Relaxed structures: P21/m TaSe3(10-1) on Fm-3m Ir(111)

2 cells of TaSe3(10-1) on 14 of Ir(111), with [010] along [2-31]; the film is strained by +2.0% and +1.7% in the plane and −1.2% along its normal. The learned potential PET-MAD placed the film on the substrate, for up to three pairs of terminations. DFT then relaxed up to 6 Å on each side of the interface, with the rest of the substrate held and the rest of the film rigid, and the same atoms of each slab alone.

The interface (84 Ir, 48 Se and 16 Ta atoms), relaxed in r2SCAN+rVV10:
148
Lattice="-1.355 7.0409 0 -12.1952 -2.347 0 0 0 40.96" pbc="T T F"
Ir -10.836 -1.566 6.65
Ir -12.191 0.781 6.65
Ir -9.481 0.781 6.65
Ir -6.771 0.781 6.65
Ir -4.061 0.781 6.65
Ir -1.351 0.781 6.65
Ir -10.836 3.128 6.65
Ir -8.126 3.128 6.65
Ir -5.416 3.128 6.65
Ir -2.706 3.128 6.65
Ir -9.481 5.475 6.65
Ir -6.771 5.475 6.65
Ir -4.061 5.475 6.65
Ir -1.351 5.475 6.65
Ir -12.193 -0.784 8.814
Ir -9.482 -0.784 8.814
Ir -6.772 -0.784 8.814
Ir -10.838 1.563 8.814
Ir -8.127 1.563 8.814
Ir -5.417 1.563 8.814
Ir -2.707 1.563 8.814
Ir -12.193 3.91 8.814
Ir -9.482 3.91 8.814
Ir -6.772 3.91 8.814
Ir -4.062 3.91 8.814
Ir -1.352 3.91 8.814
Ir -5.417 6.257 8.814
Ir -2.707 6.257 8.814
Ir -10.84 0 11.016
Ir -8.13 0 11.016
Ir -5.42 0 11.016
Ir -2.71 0 11.016
Ir 0 0 11.016
Ir -12.195 2.347 11.016
Ir -9.485 2.347 11.016
Ir -6.775 2.347 11.016
Ir -4.065 2.347 11.016
Ir -1.355 2.347 11.016
Ir -10.84 4.694 11.016
Ir -8.13 4.694 11.016
Ir -5.42 4.694 11.016
Ir -2.71 4.694 11.016
Ir -10.839 -1.565 13.216
Ir -8.119 -1.553 13.227
Ir -12.193 0.78 13.221
Ir -9.479 0.789 13.234
Ir -6.759 0.798 13.226
Ir -4.052 0.792 13.225
Ir -1.348 0.784 13.242
Ir -10.835 3.134 13.235
Ir -8.12 3.142 13.216
Ir -5.41 3.14 13.234
Ir -2.697 3.135 13.24
Ir -6.756 5.486 13.242
Ir -4.049 5.48 13.241
Ir -1.345 5.477 13.248
Ir -12.19 -0.779 15.42
Ir -9.482 -0.778 15.414
Ir -6.75 -0.781 15.436
Ir -10.839 1.566 15.42
Ir -8.122 1.575 15.418
Ir -5.428 1.577 15.44
Ir -2.705 1.563 15.427
Ir -12.194 3.914 15.432
Ir -9.469 3.929 15.413
Ir -6.77 3.92 15.431
Ir -4.051 3.92 15.444
Ir -1.356 3.901 15.468
Ir -5.391 6.249 15.477
Ir -2.706 6.246 15.467
Ir -4.018 2.361 17.55
Ir -12.15 -2.336 17.6
Ir -10.835 0 17.581
Ir -8.111 -0.003 17.563
Ir -5.37 0.042 17.627
Ir -2.649 0.021 17.649
Ir -9.571 2.338 17.572
Ir -1.31 2.345 17.623
Ir -12.185 2.362 17.607
Ir -10.877 4.709 17.567
Ir -5.386 4.679 17.641
Ir -8.101 4.759 17.633
Ir -6.762 2.343 17.658
Ir -2.667 4.686 17.765
Se -8.403 3.21 19.48
Se -7.988 -0.169 19.902
Se -4.981 0.364 20.021
Se -5.462 4.046 19.996
Se -1.876 0.858 20.063
Se -2.719 4.477 20.284
Ta -6.802 1.93 21.02
Se -12.625 2.531 21.047
Ta -7.522 5.292 21.024
Se -11.629 -0.894 21.508
Se -10.15 4.712 21.607
Se -9.493 1.426 21.652
Ta -1.667 2.74 22.134
Ta -2.35 6.445 22.128
Se -4.455 2.296 22.596
Se -5.15 5.839 22.613
Se -6.802 0.017 22.938
Se -7.446 3.554 23.005
Ta -9.609 -0.53 23.43
Ta -10.273 2.995 23.544
Se -2.564 4.48 23.932
Se -1.899 0.963 24.046
Se -12.457 4.36 24.044
Se -11.794 0.92 24.052
Ta -4.532 0.47 24.564
Ta -5.21 3.99 24.564
Se -8.987 1.405 25.086
Se -9.664 4.926 25.086
Se -6.373 1.912 25.806
Se -7.05 5.432 25.806
Se -3.963 2.442 26.243
Se -4.641 5.962 26.243
Se -0.507 1.174 27.453
Se -1.185 4.694 27.453
Se -10.305 -0.646 27.887
Se -10.983 2.874 27.887
Se -7.675 -0.144 28.606
Se -8.352 3.377 28.606
Ta -12.139 0.799 29.137
Ta -12.816 4.32 29.137
Se -2.614 2.631 29.548
Se -3.292 6.151 29.548
Se -4.996 0.358 29.588
Se -5.673 3.879 29.588
Ta -7.135 1.777 30.321
Ta -7.813 5.298 30.321
Se -9.942 1.236 30.714
Se -10.62 4.756 30.714
Se -12.257 -1.047 31.04
Se -12.935 2.473 31.04
Ta -2.883 0.759 31.427
Ta -3.56 4.28 31.427
Se -5.026 2.175 32.134
Se -5.703 5.695 32.134
Se -7.386 -0.096 32.218
Se -8.064 3.424 32.218
Ta -10.07 -0.613 32.613
Ta -10.748 2.907 32.613
Se -2.36 2.682 33.143
Se -3.037 6.203 33.143
Se -11.919 0.853 33.872
Se -12.597 4.374 33.872
Se -9.501 1.321 34.312
Se -10.179 4.842 34.312

The strained slab of P21/m TaSe3(10-1) alone (48 Se and 16 Ta atoms), relaxed in r2SCAN+rVV10:
64
Lattice="-1.355 7.0409 0 -12.1952 -2.347 0 0 0 28" pbc="T T F"
Se -7.202 -0.053 6.555
Se -7.88 3.467 6.555
Se -4.708 0.431 6.979
Se -5.386 3.952 6.979
Se -2.13 0.934 7.707
Se -2.808 4.454 7.707
Ta -6.59 1.893 8.195
Ta -7.267 5.413 8.195
Se -9.288 1.37 8.604
Se -9.965 4.891 8.604
Se -11.666 -0.906 8.716
Se -12.344 2.615 8.716
Ta -1.605 2.859 9.447
Ta -2.282 6.38 9.447
Se -4.412 2.321 9.814
Se -5.089 5.842 9.814
Se -6.714 0.041 10.111
Se -7.392 3.561 10.111
Ta -9.527 -0.504 10.509
Ta -10.204 3.016 10.509
Se -11.666 0.916 11.258
Se -1.857 0.989 11.336
Se -12.344 4.436 11.258
Se -2.535 4.51 11.336
Ta -4.532 0.476 11.719
Ta -5.21 3.996 11.719
Se -8.986 1.412 12.241
Se -9.664 4.932 12.241
Se -6.372 1.918 12.961
Se -7.05 5.439 12.961
Se -3.963 2.448 13.398
Se -4.641 5.969 13.398
Se -0.507 1.18 14.608
Se -1.185 4.701 14.608
Se -10.305 -0.64 15.043
Se -10.982 2.881 15.043
Se -7.675 -0.137 15.761
Se -8.352 3.383 15.761
Ta -12.139 0.806 16.292
Ta -12.816 4.327 16.292
Se -4.995 0.365 16.744
Se -2.614 2.637 16.703
Se -5.673 3.885 16.744
Se -3.292 6.158 16.703
Ta -7.135 1.784 17.476
Ta -7.813 5.304 17.476
Se -9.942 1.242 17.869
Se -10.62 4.763 17.869
Se -12.257 -1.041 18.195
Se -12.934 2.48 18.195
Ta -2.883 0.766 18.582
Ta -3.56 4.286 18.582
Se -5.026 2.181 19.289
Se -5.703 5.702 19.289
Se -7.386 -0.09 19.373
Se -8.064 3.43 19.373
Ta -10.07 -0.607 19.768
Ta -10.747 2.914 19.768
Se -2.359 2.689 20.298
Se -3.037 6.209 20.298
Se -11.919 0.86 21.027
Se -12.596 4.38 21.027
Se -9.501 1.328 21.467
Se -10.179 4.848 21.467
